Relaxed point defects in Mg3N2 (P-3m1)

Each is one defect in a periodic cell, named by the atoms that it adds and removes. Nearby atoms may have rearranged, and its site needn't be the most stable one. Unless it was free, the lattice is the bulk crystal's, which may come from another functional.

One Mg vacancy (Mg53N36, net moment 1.6 μB), relaxed in r2SCAN:
89
Lattice="-10.2464 0 0 5.1232 -8.8737 0 -15.3696 8.8737 11.3187" pbc="T T T"
Mg -6.468 -6.139 0.544
Mg -3.779 -6.139 0.544
Mg -10.246 0.207 0.48
Mg 0 -3.929 1.02
N -6.781 -1.921 1.206
N -3.465 -1.921 1.206
N -8.433 -4.993 1.265
N -1.814 -4.993 1.265
N -5.123 -4.82 1.444
N -10.246 -1.869 1.427
N -12.021 0.904 1.432
N -8.472 0.904 1.432
N -5.123 0.909 1.425
Mg -1.672 -6.962 1.962
Mg 1.672 -6.962 1.962
Mg -6.811 -3.79 1.96
Mg -3.435 -3.79 1.96
Mg -5.123 -1.07 2.107
Mg -8.383 -1.035 2.069
Mg -1.863 -1.035 2.069
Mg -5.123 -5.127 3.518
Mg -8.667 -4.826 3.508
Mg -1.58 -4.826 3.508
Mg -11.72 1.14 3.489
Mg -8.773 1.14 3.489
Mg -10.246 -2.083 3.579
Mg -5.123 1.015 3.831
N -6.818 -4.029 4.193
N -3.429 -4.029 4.193
N -11.891 -0.874 4.242
N -8.601 -0.874 4.242
N -13.592 2.034 4.151
N -6.901 2.034 4.151
N -10.246 -3.929 4.43
Mg -6.869 -1.986 4.373
Mg -3.377 -1.986 4.373
N -5.123 -0.94 4.357
N -10.246 2.007 4.648
Mg -10.246 -0.166 5.47
Mg -12.219 3.104 5.471
Mg -8.274 3.104 5.471
Mg -13.291 0.432 5.559
Mg -7.201 0.432 5.559
Mg -5.123 -3.529 5.733
Mg -15.37 3.08 5.735
Mg -11.694 -3.143 5.856
Mg -8.799 -3.143 5.856
Mg -15.37 -0.971 6.577
N -13.617 -2.092 6.844
N -6.876 -2.092 6.844
N -15.37 1.072 6.94
N -17.015 3.928 6.918
N -13.725 3.928 6.918
Mg -10.246 2 6.974
N -10.246 -2.082 7.129
N -12.006 1.005 7.114
N -8.487 1.005 7.114
N -10.246 3.976 7.244
Mg -11.949 -0.994 7.57
Mg -8.544 -0.994 7.57
Mg -17.081 2.092 7.737
Mg -13.658 2.092 7.737
Mg -18.652 4.809 7.735
Mg -12.087 4.809 7.735
Mg -15.37 4.742 7.985
Mg -21.99 6.998 9.043
Mg -18.996 6.998 9.043
Mg -15.37 0.726 9.063
Mg -18.871 1.03 9.422
Mg -11.868 1.03 9.422
Mg -20.493 3.855 9.453
Mg -15.37 6.985 9.479
N -12.088 -0.997 9.751
N -8.405 -0.997 9.751
N -18.816 5.069 9.847
N -11.923 5.069 9.847
N -16.98 1.843 9.874
N -13.759 1.843 9.874
N -15.37 -0.997 10.034
N -15.37 4.966 10.128
Mg -17.194 3.87 10.188
Mg -13.545 3.87 10.188
N -20.493 1.96 10.337
Mg -23.524 6.295 11.095
Mg -17.462 6.295 11.095
Mg -15.37 2.285 11.178
Mg -20.493 6.032 11.226
Mg -22.133 8.785 11.255
Mg -18.853 8.785 11.255
